Relaxed structures from a DFT study of Bi in place of Pb at the 180° domain wall on (100) in tetragonal PbTiO3

They can include metastable forms and reference structures, such as a clean host or a free molecule. Learned potentials proposed many of the starting structures, and made any amorphous part.

The defect with the wall at one place (BiO108Pb35Ti36, charge +1), relaxed in r2SCAN+rVV10:
180
Lattice="8.2658 0 0 0 7.8106 0 0.0004 0.0001 35.1343" pbc="T T T"
Pb 4.098 0.189 0.021
Pb 8.222 0.189 0.026
O 2.057 1.868 0
O 6.192 1.871 0.002
Pb 4.101 4.095 0.02
Pb 8.222 4.094 0.027
O 2.058 5.78 0
O 6.191 5.776 0.002
O 0.088 1.925 1.919
O 4.221 1.924 1.919
O 0.088 5.83 1.919
O 4.221 5.83 1.92
Ti 1.9 2.01 1.952
Ti 6.031 2.009 1.952
O 2.162 3.883 1.959
O 6.296 3.883 1.96
Ti 1.9 5.915 1.952
Ti 6.031 5.914 1.952
O 2.163 7.788 1.963
O 6.296 7.789 1.96
Pb 3.779 0.035 3.913
Pb 7.913 0.036 3.914
O 2.195 1.929 3.906
O 6.328 1.929 3.906
Pb 3.779 3.941 3.913
Pb 7.912 3.941 3.914
O 2.195 5.833 3.906
O 6.328 5.834 3.906
O 0.102 1.937 5.857
O 4.235 1.938 5.857
Ti 1.874 1.962 5.859
Ti 6.007 1.962 5.859
O 2.198 3.894 5.857
O 6.331 3.894 5.857
O 0.102 5.842 5.857
O 4.235 5.842 5.857
Ti 1.874 5.867 5.859
Ti 6.007 5.867 5.859
O 2.198 7.799 5.857
O 6.331 7.799 5.857
Pb 3.778 0.036 7.806
Pb 7.912 0.036 7.805
O 2.194 1.929 7.809
O 6.327 1.929 7.809
Pb 3.778 3.941 7.806
Pb 7.911 3.941 7.805
O 2.194 5.833 7.809
O 6.327 5.834 7.809
O 0.086 1.924 9.796
O 4.218 1.924 9.795
Ti 1.897 2.01 9.765
Ti 6.029 2.009 9.765
O 2.159 3.883 9.756
O 6.293 3.883 9.754
O 0.086 5.83 9.796
O 4.218 5.83 9.795
Ti 1.897 5.915 9.765
Ti 6.029 5.915 9.765
O 2.16 7.788 9.751
O 6.293 7.789 9.754
Pb 4.101 0.19 11.699
Pb 8.224 0.19 11.693
O 2.053 1.867 11.716
O 6.187 1.871 11.714
Pb 4.103 4.096 11.7
Pb 8.223 4.096 11.692
O 2.053 5.78 11.716
O 6.187 5.775 11.714
O 4.004 1.92 13.64
O 8.139 1.919 13.644
Ti 2.193 2.005 13.644
O 4.004 5.825 13.64
O 8.139 5.825 13.644
Ti 2.193 5.909 13.644
Ti 6.327 2.004 13.652
O 1.935 3.879 13.686
O 6.068 3.879 13.683
Ti 6.327 5.91 13.652
O 1.935 7.785 13.694
O 6.069 7.785 13.683
Pb 0.302 0.029 15.591
Pb 4.437 0.028 15.595
O 1.888 1.93 15.627
O 6.024 1.926 15.622
Pb 0.3 3.934 15.59
Pb 4.437 3.934 15.596
O 1.889 5.826 15.627
O 6.024 5.83 15.622
Ti 2.204 1.947 17.547
Ti 2.203 5.859 17.547
O 3.973 1.935 17.568
Ti 6.331 1.949 17.559
O 8.106 1.944 17.584
O 1.873 3.89 17.6
O 6.016 3.89 17.582
O 3.973 5.842 17.568
O 8.106 5.833 17.584
Ti 6.331 5.857 17.559
O 1.875 7.796 17.583
O 6.017 7.796 17.58
O 1.87 1.926 19.538
O 6.009 1.936 19.525
Pb 0.257 3.901 19.459
Pb 4.443 3.899 19.506
O 6.009 5.841 19.525
O 1.869 5.853 19.538
Pb 0.263 7.806 19.494
Pb 4.434 7.805 19.507
Ti 2.185 1.972 21.433
Ti 2.185 5.814 21.434
O 3.947 1.933 21.477
Ti 6.327 1.935 21.478
O 8.095 1.923 21.498
O 1.874 3.892 21.532
O 6.007 3.891 21.481
O 3.947 5.849 21.477
Ti 6.327 5.854 21.478
O 8.095 5.859 21.498
O 1.803 7.797 21.544
O 5.997 7.796 21.476
O 1.8 1.855 23.425
O 5.993 1.939 23.425
Pb 0.23 3.895 23.427
Pb 4.435 3.895 23.427
O 5.993 5.842 23.425
O 1.799 5.929 23.425
Bi 0.511 7.8 23.426
Pb 4.429 7.801 23.427
O 1.875 3.892 25.317
O 1.804 7.797 25.305
O 3.948 1.933 25.372
Ti 6.328 1.935 25.374
O 8.096 1.922 25.351
Ti 2.186 1.972 25.418
O 6.008 3.891 25.368
Ti 2.186 5.814 25.418
O 3.948 5.848 25.372
Ti 6.328 5.854 25.374
O 8.096 5.86 25.351
O 5.998 7.796 25.372
O 1.871 1.926 27.311
O 6.011 1.936 27.324
Pb 4.445 3.899 27.347
O 6.011 5.841 27.324
O 1.871 5.853 27.312
Pb 4.436 7.805 27.346
Pb 0.258 3.901 27.395
Pb 0.264 7.806 27.359
O 1.875 3.89 29.249
Ti 2.206 1.947 29.304
O 3.975 1.935 29.282
Ti 6.334 1.948 29.293
O 8.108 1.944 29.266
O 6.019 3.89 29.267
O 3.975 5.842 29.282
O 8.108 5.832 29.265
Ti 2.206 5.858 29.305
Ti 6.333 5.856 29.293
O 1.877 7.796 29.266
O 6.02 7.795 29.269
O 1.892 1.93 31.222
O 6.027 1.925 31.227
O 1.892 5.826 31.222
O 6.027 5.83 31.227
Pb 0.304 0.029 31.263
Pb 4.439 0.028 31.259
Pb 0.303 3.934 31.264
Pb 4.44 3.934 31.258
O 4.008 1.92 33.209
O 8.142 1.919 33.205
Ti 2.196 2.005 33.207
Ti 6.33 2.004 33.2
O 1.939 3.879 33.163
O 6.073 3.879 33.166
O 4.008 5.825 33.208
O 8.142 5.825 33.205
Ti 2.196 5.909 33.207
Ti 6.33 5.909 33.2
O 1.939 7.784 33.155
O 6.073 7.785 33.166

The defect with the wall at one place (BiO108Pb35Ti36, charge +1), relaxed in r2SCAN+rVV10:
180
Lattice="8.2658 0 0 0 7.8106 0 0.0004 0.0001 35.1343" pbc="T T T"
O 2.022 1.869 0.004
O 6.156 1.866 0.005
O 2.023 5.774 0.005
O 6.156 5.779 0.005
O 0.07 1.919 1.933
O 4.204 1.919 1.931
Ti 1.882 2.004 1.941
Ti 6.016 2.005 1.935
O 0.069 5.824 1.933
O 4.204 5.824 1.932
Ti 1.881 5.91 1.941
Ti 6.016 5.91 1.935
O 2.14 3.878 1.974
O 6.274 3.878 1.975
O 2.139 7.784 1.974
O 6.274 7.784 1.984
Pb 3.771 0.027 3.884
Pb 7.906 0.028 3.882
O 2.183 1.925 3.913
O 6.319 1.93 3.917
Pb 3.771 3.933 3.884
Pb 7.908 3.933 3.88
O 2.183 5.83 3.913
O 6.319 5.824 3.917
Ti 1.876 1.947 5.848
Ti 6.004 1.946 5.838
Ti 1.876 5.855 5.848
Ti 6.004 5.856 5.838
O 0.101 1.944 5.873
O 4.235 1.934 5.858
O 2.191 3.89 5.873
O 6.333 3.89 5.89
O 0.101 5.832 5.874
O 4.234 5.843 5.858
O 2.189 7.795 5.87
O 6.333 7.795 5.872
O 2.197 1.936 7.815
O 6.337 1.924 7.828
Pb 3.763 3.897 7.795
Pb 7.951 3.9 7.751
O 2.197 5.841 7.815
O 6.337 5.853 7.828
Pb 3.772 7.803 7.795
Pb 7.945 7.804 7.784
Ti 6.022 1.973 9.723
Ti 6.021 5.814 9.723
O 0.111 1.921 9.787
Ti 1.879 1.933 9.768
O 4.26 1.933 9.768
O 2.199 3.891 9.771
O 6.332 3.891 9.82
O 4.259 5.848 9.767
O 0.112 5.859 9.787
Ti 1.88 5.853 9.768
O 2.209 7.796 9.767
O 6.403 7.795 9.835
O 2.213 1.938 11.715
O 6.407 1.854 11.715
Pb 3.771 3.894 11.716
Pb 7.977 3.896 11.717
O 2.214 5.841 11.715
O 6.408 5.926 11.715
Pb 3.777 7.8 11.716
Bi 7.695 7.798 11.716
O 0.11 1.922 13.642
O 6.331 3.891 13.608
O 0.111 5.857 13.642
O 6.402 7.795 13.594
Ti 1.879 1.933 13.663
O 4.259 1.932 13.662
Ti 6.021 1.972 13.708
O 2.199 3.89 13.658
O 4.258 5.847 13.662
Ti 6.02 5.814 13.708
Ti 1.88 5.854 13.664
O 2.208 7.796 13.662
O 2.196 1.936 15.614
O 6.336 1.923 15.601
Pb 3.763 3.898 15.637
O 2.196 5.84 15.614
O 6.336 5.852 15.602
Pb 3.772 7.804 15.637
Pb 7.944 7.806 15.649
Pb 7.951 3.902 15.682
O 6.332 3.889 17.54
O 0.099 1.943 17.556
Ti 1.875 1.947 17.583
O 4.233 1.934 17.572
Ti 6.003 1.947 17.593
O 2.189 3.89 17.557
O 0.099 5.831 17.555
O 4.233 5.842 17.572
Ti 1.875 5.855 17.583
Ti 6.003 5.857 17.594
O 2.188 7.795 17.558
O 6.332 7.794 17.557
Pb 3.77 0.028 19.549
O 2.181 1.924 19.517
O 6.317 1.929 19.513
Pb 3.769 3.934 19.549
O 2.181 5.83 19.517
O 6.317 5.824 19.513
Pb 7.905 0.029 19.551
Pb 7.907 3.933 19.553
O 6.271 7.783 21.445
O 0.068 1.918 21.496
O 4.202 1.919 21.498
Ti 1.88 2.004 21.491
Ti 6.014 2.005 21.496
O 2.137 3.878 21.454
O 6.271 3.878 21.455
O 0.067 5.824 21.496
O 4.202 5.824 21.497
Ti 1.879 5.91 21.491
Ti 6.014 5.909 21.496
O 2.137 7.783 21.456
Pb 4.111 0.191 23.446
Pb 8.25 0.191 23.449
O 2.019 1.871 23.426
O 6.152 1.866 23.425
Pb 4.108 4.097 23.446
Pb 8.249 4.096 23.45
O 2.019 5.773 23.426
O 6.152 5.779 23.425
O 3.989 1.923 25.344
O 8.122 1.924 25.344
O 3.989 5.829 25.344
O 8.122 5.829 25.344
Ti 2.178 2.01 25.377
Ti 6.311 2.01 25.377
O 1.915 3.882 25.386
O 6.048 3.882 25.383
Ti 2.178 5.915 25.377
Ti 6.311 5.916 25.376
O 1.914 7.788 25.384
O 6.048 7.787 25.388
Pb 0.297 0.037 27.338
Pb 4.431 0.037 27.337
O 1.882 1.927 27.331
O 6.015 1.928 27.331
Pb 0.297 3.942 27.338
Pb 4.431 3.942 27.337
O 1.882 5.833 27.331
O 6.015 5.832 27.331
O 3.976 1.936 29.282
O 8.108 1.936 29.282
Ti 2.203 1.962 29.283
Ti 6.336 1.962 29.283
O 1.88 3.893 29.282
O 6.013 3.893 29.282
O 3.976 5.841 29.282
O 8.108 5.841 29.282
Ti 2.203 5.867 29.283
Ti 6.336 5.867 29.283
O 1.88 7.798 29.282
O 6.013 7.798 29.282
Pb 0.298 0.037 31.23
Pb 4.431 0.037 31.231
O 1.883 1.928 31.234
O 6.016 1.928 31.234
Pb 0.298 3.942 31.23
Pb 4.431 3.942 31.231
O 1.883 5.832 31.234
O 6.016 5.832 31.234
O 3.991 1.924 33.22
O 8.124 1.924 33.22
Ti 2.18 2.01 33.19
Ti 6.312 2.01 33.189
O 1.917 3.883 33.179
O 6.051 3.882 33.18
O 3.991 5.829 33.219
O 8.124 5.829 33.22
Ti 2.18 5.915 33.189
Ti 6.312 5.916 33.189
O 1.917 7.788 33.179
O 6.05 7.788 33.176
Pb 4.11 0.192 35.122
Pb 8.25 0.192 35.119
Pb 4.107 4.098 35.123
Pb 8.249 4.097 35.118

The defect with the wall at one place (BiO108Pb35Ti36, charge +1), relaxed in r2SCAN+rVV10:
180
Lattice="8.2658 0 0 0 7.8106 0 0.0004 0.0001 35.1343" pbc="T T T"
O 2.024 1.875 0.004
O 6.157 1.874 0.004
O 2.025 5.778 0.004
O 6.157 5.779 0.004
O 0.068 1.923 1.929
O 4.201 1.923 1.931
Ti 1.88 2.009 1.939
Ti 6.013 2.01 1.94
O 0.068 5.829 1.929
O 4.201 5.829 1.93
Ti 1.88 5.915 1.94
Ti 6.013 5.915 1.939
O 2.137 3.883 1.975
O 6.271 3.883 1.974
O 2.138 7.789 1.972
O 6.271 7.789 1.973
Pb 3.766 0.037 3.885
Pb 7.899 0.038 3.885
O 2.178 1.926 3.913
O 6.313 1.928 3.913
Pb 3.766 3.944 3.885
Pb 7.899 3.943 3.885
O 2.179 5.836 3.913
O 6.313 5.835 3.913
Ti 1.866 1.964 5.844
Ti 5.995 1.963 5.844
Ti 1.866 5.868 5.845
Ti 5.995 5.87 5.843
O 0.092 1.938 5.869
O 4.223 1.937 5.865
O 2.186 3.894 5.865
O 6.319 3.895 5.868
O 0.092 5.843 5.869
O 4.223 5.844 5.864
O 2.183 7.8 5.875
O 6.322 7.8 5.87
Pb 3.766 0.038 7.788
Pb 7.919 0.041 7.775
O 2.186 1.938 7.817
O 6.32 1.931 7.816
Pb 3.771 3.943 7.786
Pb 7.914 3.943 7.772
O 2.186 5.824 7.815
O 6.319 5.835 7.815
Ti 6.024 1.993 9.746
Ti 6.021 5.921 9.739
O 2.137 7.787 9.745
O 0.083 1.937 9.805
O 4.213 1.926 9.798
Ti 1.901 2.016 9.755
O 2.149 3.883 9.782
O 6.293 3.885 9.781
O 0.081 5.822 9.8
O 4.213 5.832 9.795
Ti 1.902 5.917 9.755
O 6.28 7.794 9.772
Pb 8.149 4.072 11.603
Pb 4.182 0.171 11.714
Pb 8.259 0.168 11.684
O 2.026 1.845 11.733
O 6.17 1.89 11.719
Pb 4.215 4.066 11.695
O 2.027 5.826 11.729
O 6.175 5.766 11.715
O 3.982 1.91 13.635
Ti 2.184 2.011 13.611
Ti 2.187 5.842 13.598
O 3.985 5.835 13.633
O 8.134 1.903 13.667
Ti 6.336 1.982 13.667
O 1.94 3.891 13.744
O 6.055 3.879 13.679
O 8.127 5.848 13.67
Ti 6.333 5.905 13.669
O 6.044 7.788 13.665
O 1.85 7.787 13.765
Bi 0.542 0.001 15.605
Pb 4.445 0.016 15.619
O 1.821 1.858 15.621
O 6.01 1.927 15.617
Pb 0.258 3.929 15.608
Pb 4.452 3.916 15.617
O 6.012 5.835 15.616
O 1.809 5.913 15.628
O 8.11 1.926 17.55
O 1.888 3.893 17.52
O 1.819 7.797 17.5
O 3.959 1.931 17.559
Ti 6.344 1.94 17.563
Ti 2.196 1.978 17.605
O 6.015 3.89 17.56
Ti 2.199 5.819 17.604
O 3.963 5.846 17.559
Ti 6.338 5.858 17.566
O 8.105 5.853 17.553
O 6.008 7.796 17.568
O 1.88 1.927 19.505
O 6.017 1.939 19.516
Pb 4.45 3.896 19.534
O 6.015 5.842 19.517
O 1.88 5.858 19.506
Pb 0.272 7.803 19.543
Pb 4.442 7.806 19.532
Pb 0.266 3.901 19.577
O 1.879 3.894 21.446
Ti 2.208 1.94 21.49
O 3.976 1.94 21.47
Ti 6.337 1.942 21.48
O 8.11 1.948 21.455
O 6.021 3.893 21.462
O 3.977 5.847 21.471
Ti 6.335 5.85 21.48
O 8.109 5.838 21.454
Ti 2.209 5.852 21.489
O 1.879 7.799 21.463
O 6.022 7.799 21.463
O 1.887 1.946 23.418
O 6.023 1.941 23.421
Pb 0.3 3.898 23.446
Pb 4.437 3.897 23.442
O 1.886 5.843 23.418
O 6.023 5.846 23.421
Pb 0.301 7.803 23.445
Pb 4.437 7.803 23.443
Ti 2.211 1.946 25.388
O 3.981 1.942 25.372
Ti 6.345 1.945 25.384
O 8.115 1.942 25.372
O 1.888 3.895 25.371
O 6.022 3.895 25.372
O 3.981 5.847 25.372
O 8.115 5.847 25.372
Ti 2.212 5.85 25.387
Ti 6.345 5.85 25.384
O 1.888 7.8 25.365
O 6.022 7.8 25.372
O 1.89 1.94 27.326
O 6.023 1.941 27.328
Pb 0.305 3.903 27.339
Pb 4.44 3.903 27.338
O 1.89 5.848 27.326
O 6.023 5.846 27.328
Pb 0.305 7.809 27.339
Pb 4.44 7.809 27.338
O 3.982 1.941 29.286
O 8.115 1.941 29.284
Ti 2.211 1.954 29.288
Ti 6.344 1.954 29.286
O 1.887 3.895 29.278
O 6.021 3.896 29.28
O 3.982 5.846 29.286
O 8.115 5.846 29.284
Ti 2.211 5.86 29.288
Ti 6.344 5.859 29.287
O 1.887 7.801 29.279
O 6.021 7.801 29.279
Pb 0.303 0.033 31.232
Pb 4.437 0.033 31.232
O 1.888 1.931 31.232
O 6.022 1.931 31.233
Pb 0.304 3.938 31.233
Pb 4.437 3.938 31.232
O 1.888 5.836 31.232
O 6.022 5.837 31.233
O 3.994 1.927 33.219
O 8.127 1.927 33.219
Ti 2.183 2.01 33.193
Ti 6.317 2.011 33.192
O 1.921 3.885 33.176
O 6.054 3.885 33.177
O 3.994 5.832 33.219
O 8.127 5.832 33.219
Ti 2.184 5.916 33.192
Ti 6.317 5.915 33.192
O 1.921 7.79 33.176
O 6.054 7.79 33.177
Pb 4.114 0.193 35.124
Pb 8.243 0.193 35.125
Pb 4.112 4.098 35.123
Pb 8.246 4.098 35.124

The defect with the wall at one place (BiO108Pb35Ti36, charge +1), relaxed in r2SCAN+rVV10:
180
Lattice="8.2658 0 0 0 7.8106 0 0.0004 0.0001 35.1343" pbc="T T T"
Pb 4.107 0.187 -0.003
Pb 8.239 0.187 -0.002
O 2.032 1.867 0.002
O 6.164 1.868 0.002
Pb 4.106 4.093 -0.002
Pb 8.239 4.093 -0.001
O 2.032 5.774 0.003
O 6.164 5.773 0.002
O 0.07 1.919 1.925
O 4.202 1.919 1.926
Ti 1.881 2.003 1.94
Ti 6.014 2.003 1.942
O 0.07 5.824 1.925
O 4.203 5.824 1.926
Ti 1.881 5.909 1.941
Ti 6.014 5.909 1.942
O 2.14 3.878 1.969
O 6.273 3.878 1.969
O 2.14 7.783 1.971
O 6.273 7.783 1.97
Pb 3.763 0.026 3.893
Pb 7.896 0.026 3.894
O 2.176 1.926 3.911
O 6.309 1.925 3.911
Pb 3.763 3.934 3.893
Pb 7.895 3.932 3.894
O 2.177 5.829 3.911
O 6.31 5.829 3.91
Ti 1.857 1.949 5.843
Ti 5.988 1.949 5.846
Ti 1.856 5.854 5.847
Ti 5.99 5.854 5.847
O 0.086 1.933 5.859
O 4.217 1.934 5.86
O 2.18 3.89 5.87
O 6.311 3.889 5.868
O 0.085 5.841 5.859
O 4.219 5.841 5.859
O 2.181 7.795 5.867
O 6.313 7.795 5.866
Pb 7.894 0.002 7.79
O 2.179 1.931 7.817
O 6.31 1.932 7.817
Pb 3.764 3.905 7.787
Pb 7.893 3.9 7.791
O 2.181 5.843 7.818
O 6.311 5.841 7.816
Pb 3.763 7.807 7.787
Ti 1.86 1.953 9.741
O 0.091 1.937 9.773
O 4.219 1.938 9.779
Ti 5.989 1.952 9.752
O 2.184 3.89 9.768
O 6.318 3.886 9.772
O 0.081 5.832 9.774
O 4.226 5.835 9.793
Ti 1.851 5.856 9.75
Ti 6.006 5.862 9.753
O 2.182 7.795 9.78
O 6.311 7.796 9.778
Pb 7.905 0.04 11.715
O 2.162 1.929 11.733
O 6.307 1.928 11.73
Pb 3.791 3.991 11.664
Pb 7.899 3.956 11.691
O 2.182 5.817 11.716
O 6.322 5.809 11.716
Pb 3.773 7.808 11.674
Ti 1.962 2.034 13.624
Ti 5.984 2.027 13.643
O 2.167 7.777 13.646
O 6.251 7.782 13.633
O 2.111 3.866 13.685
O 6.276 3.863 13.675
O 0.063 5.847 13.705
O 4.208 5.811 13.682
Ti 1.879 5.945 13.676
Ti 6.029 5.933 13.67
O 0.081 1.827 13.764
O 4.161 1.938 13.763
Pb 4.095 0.155 15.615
Bi 8.23 0.529 15.621
O 1.924 1.769 15.644
O 6.28 1.769 15.589
Pb 4.098 4.166 15.615
Pb 8.232 4.199 15.619
O 2.057 5.781 15.614
O 6.145 5.779 15.618
O 8.119 1.827 17.47
O 4.043 1.938 17.469
O 6.092 3.866 17.547
O 8.138 5.85 17.526
Ti 2.218 2.027 17.591
Ti 6.232 2.038 17.611
O 1.925 3.863 17.555
O 3.993 5.811 17.551
Ti 2.172 5.934 17.566
Ti 6.32 5.947 17.558
O 1.951 7.784 17.599
O 6.036 7.776 17.585
Pb 0.294 0.043 19.52
O 1.895 1.929 19.502
O 6.039 1.929 19.5
Pb 0.302 3.955 19.543
O 1.88 5.81 19.516
O 6.019 5.818 19.517
Pb 4.408 3.994 19.575
Pb 4.429 7.806 19.563
O 3.975 5.837 21.438
O 3.984 1.939 21.453
O 8.111 1.938 21.457
Ti 2.213 1.952 21.483
Ti 6.342 1.953 21.493
O 1.885 3.887 21.459
O 6.018 3.891 21.463
O 8.123 5.833 21.457
Ti 2.195 5.863 21.482
Ti 6.352 5.856 21.484
O 1.892 7.797 21.453
O 6.021 7.795 21.452
Pb 0.308 0 23.448
O 1.894 1.934 23.415
O 6.026 1.934 23.416
Pb 0.309 3.896 23.446
O 1.893 5.843 23.416
O 6.023 5.846 23.415
Pb 4.439 3.903 23.45
Pb 4.44 7.803 23.45
Ti 2.217 1.943 25.387
O 3.987 1.938 25.367
Ti 6.348 1.942 25.39
O 8.119 1.937 25.368
O 1.894 3.891 25.365
O 6.025 3.892 25.363
Ti 2.214 5.848 25.386
O 3.985 5.844 25.368
Ti 6.35 5.848 25.386
O 8.119 5.845 25.368
O 1.893 7.797 25.366
O 6.024 7.797 25.366
O 1.895 1.937 27.324
O 6.028 1.938 27.324
Pb 0.311 3.9 27.344
Pb 4.443 3.901 27.344
O 1.894 5.842 27.324
O 6.027 5.841 27.324
Pb 0.311 7.805 27.343
Pb 4.443 7.804 27.344
Ti 2.216 1.949 29.289
O 3.987 1.936 29.281
Ti 6.348 1.949 29.29
O 8.119 1.936 29.281
O 1.892 3.891 29.274
O 6.025 3.891 29.275
O 3.986 5.841 29.28
O 8.12 5.841 29.281
Ti 2.215 5.855 29.289
Ti 6.348 5.855 29.289
O 1.892 7.796 29.274
O 6.025 7.796 29.274
Pb 0.308 0.028 31.239
Pb 4.441 0.027 31.239
O 1.893 1.926 31.23
O 6.026 1.925 31.23
Pb 0.308 3.933 31.239
Pb 4.441 3.933 31.239
O 1.893 5.831 31.23
O 6.026 5.831 31.23
O 3.999 1.92 33.215
O 8.132 1.92 33.215
Ti 2.188 2.005 33.194
Ti 6.321 2.005 33.194
O 1.927 3.879 33.172
O 6.06 3.879 33.172
O 3.999 5.825 33.215
O 8.132 5.826 33.215
Ti 2.188 5.91 33.194
Ti 6.321 5.91 33.194
O 1.927 7.784 33.172
O 6.06 7.784 33.172

The defect with the wall at one place (BiO108Pb35Ti36, charge +1), relaxed in r2SCAN+rVV10:
180
Lattice="8.2658 0 0 0 7.8106 0 0.0004 0.0001 35.1343" pbc="T T T"
Pb 4.103 0.189 0.005
Pb 8.239 0.189 0.004
O 2.042 1.871 0.001
O 6.176 1.873 0.002
Pb 4.104 4.094 0.004
Pb 8.239 4.095 0.003
O 2.042 5.777 0.001
O 6.176 5.776 0.002
O 0.078 1.923 1.924
O 4.211 1.923 1.922
Ti 1.889 2.006 1.944
Ti 6.022 2.006 1.942
O 0.078 5.828 1.924
O 4.211 5.829 1.922
Ti 1.889 5.912 1.944
Ti 6.022 5.912 1.942
O 2.15 3.882 1.965
O 6.283 3.882 1.969
O 2.15 7.787 1.966
O 6.284 7.787 1.966
Pb 3.77 0.028 3.898
Pb 7.905 0.029 3.897
O 2.186 1.928 3.908
O 6.319 1.926 3.909
Pb 3.77 3.934 3.898
Pb 7.905 3.934 3.897
O 2.186 5.833 3.907
O 6.319 5.835 3.909
Ti 1.866 1.95 5.849
Ti 5.999 1.951 5.845
Ti 1.866 5.856 5.849
Ti 5.999 5.856 5.845
O 0.094 1.937 5.857
O 4.228 1.938 5.856
O 2.189 3.892 5.862
O 6.323 3.892 5.863
O 0.094 5.843 5.857
O 4.228 5.843 5.856
O 2.188 7.797 5.862
O 6.323 7.798 5.87
O 2.187 1.938 7.812
O 6.323 1.943 7.816
Pb 3.771 3.9 7.794
Pb 7.908 3.901 7.79
O 2.187 5.843 7.812
O 6.323 5.839 7.816
Pb 3.771 7.806 7.793
Pb 7.907 7.805 7.791
Ti 6.001 1.94 9.744
Ti 6 5.852 9.744
O 0.098 1.946 9.778
Ti 1.871 1.942 9.754
O 4.233 1.938 9.763
O 2.188 3.891 9.771
O 6.33 3.892 9.787
O 0.1 5.836 9.779
Ti 1.873 5.849 9.754
O 4.232 5.845 9.762
O 2.187 7.797 9.769
O 6.329 7.798 9.769
O 2.191 1.937 11.716
O 6.328 1.925 11.728
Pb 3.757 3.896 11.701
Pb 7.941 3.901 11.659
O 2.193 5.84 11.716
O 6.328 5.856 11.728
Pb 3.766 7.805 11.703
Pb 7.935 7.804 11.693
Ti 6.01 1.976 13.629
Ti 6.008 5.818 13.63
O 0.097 1.925 13.684
Ti 1.864 1.939 13.672
O 4.247 1.929 13.672
O 2.192 3.888 13.672
O 6.318 3.892 13.713
O 4.245 5.845 13.674
O 0.102 5.852 13.68
Ti 1.869 5.857 13.668
O 2.198 7.795 13.664
O 6.388 7.796 13.734
Pb 3.761 0.015 15.617
Bi 7.664 0 15.63
O 2.197 1.925 15.616
O 6.384 1.857 15.612
Pb 3.754 3.916 15.62
Pb 7.948 3.926 15.628
O 2.194 5.833 15.616
O 6.397 5.913 15.606
O 6.266 3.89 17.489
O 6.353 7.787 17.469
O 0.071 1.901 17.564
O 4.222 1.91 17.598
Ti 1.87 1.981 17.567
Ti 6.02 2.009 17.623
O 2.147 3.878 17.553
O 0.078 5.849 17.564
O 4.219 5.834 17.596
Ti 6.017 5.841 17.634
Ti 1.873 5.904 17.565
O 2.162 7.788 17.566
Pb 4.028 0.169 19.524
Pb 8.217 0.166 19.548
O 6.177 1.846 19.501
O 2.029 1.887 19.515
Pb 4.001 4.068 19.548
O 2.029 5.767 19.518
O 6.172 5.824 19.505
Pb 0.062 4.067 19.629
O 3.99 1.926 21.433
O 8.122 1.938 21.428
O 6.053 3.883 21.45
O 3.99 5.832 21.437
O 8.125 5.822 21.431
Ti 2.18 1.992 21.488
Ti 6.306 2.014 21.477
O 1.912 3.885 21.45
Ti 2.181 5.92 21.494
Ti 6.305 5.915 21.478
O 1.923 7.794 21.461
O 6.067 7.787 21.487
Pb 4.439 0.033 23.447
O 1.885 1.933 23.417
O 6.019 1.94 23.416
Pb 4.434 3.938 23.449
O 1.886 5.835 23.418
O 6.019 5.825 23.418
Pb 0.286 0.036 23.462
Pb 0.291 3.937 23.465
O 3.982 1.94 25.364
O 8.112 1.94 25.359
Ti 2.211 1.955 25.389
Ti 6.339 1.957 25.388
O 1.886 3.896 25.366
O 6.019 3.895 25.37
O 3.981 5.846 25.364
O 8.113 5.846 25.36
Ti 2.211 5.862 25.39
Ti 6.34 5.861 25.387
O 1.884 7.801 25.363
O 6.022 7.801 25.358
O 1.891 1.939 27.323
O 6.025 1.937 27.323
Pb 4.44 3.909 27.349
O 1.891 5.846 27.323
O 6.024 5.848 27.323
Pb 0.307 0.004 27.351
Pb 4.441 0.003 27.35
Pb 0.308 3.909 27.351
O 3.986 1.939 29.279
O 8.119 1.94 29.28
Ti 2.215 1.954 29.292
Ti 6.348 1.954 29.291
O 1.892 3.895 29.271
O 6.025 3.895 29.271
O 3.986 5.846 29.279
O 8.119 5.845 29.28
Ti 2.215 5.86 29.292
Ti 6.348 5.86 29.291
O 1.891 7.8 29.272
O 6.025 7.8 29.273
Pb 0.31 0.032 31.244
Pb 4.443 0.031 31.244
O 1.896 1.929 31.228
O 6.029 1.93 31.228
Pb 0.31 3.937 31.244
Pb 4.443 3.937 31.244
O 1.896 5.834 31.228
O 6.029 5.834 31.228
O 4.005 1.923 33.213
O 8.137 1.923 33.213
Ti 2.194 2.007 33.196
Ti 6.326 2.007 33.196
O 1.933 3.882 33.169
O 6.066 3.882 33.169
O 4.005 5.828 33.213
O 8.138 5.828 33.213
Ti 2.194 5.913 33.196
Ti 6.326 5.913 33.196
O 1.933 7.787 33.169
O 6.067 7.788 33.169
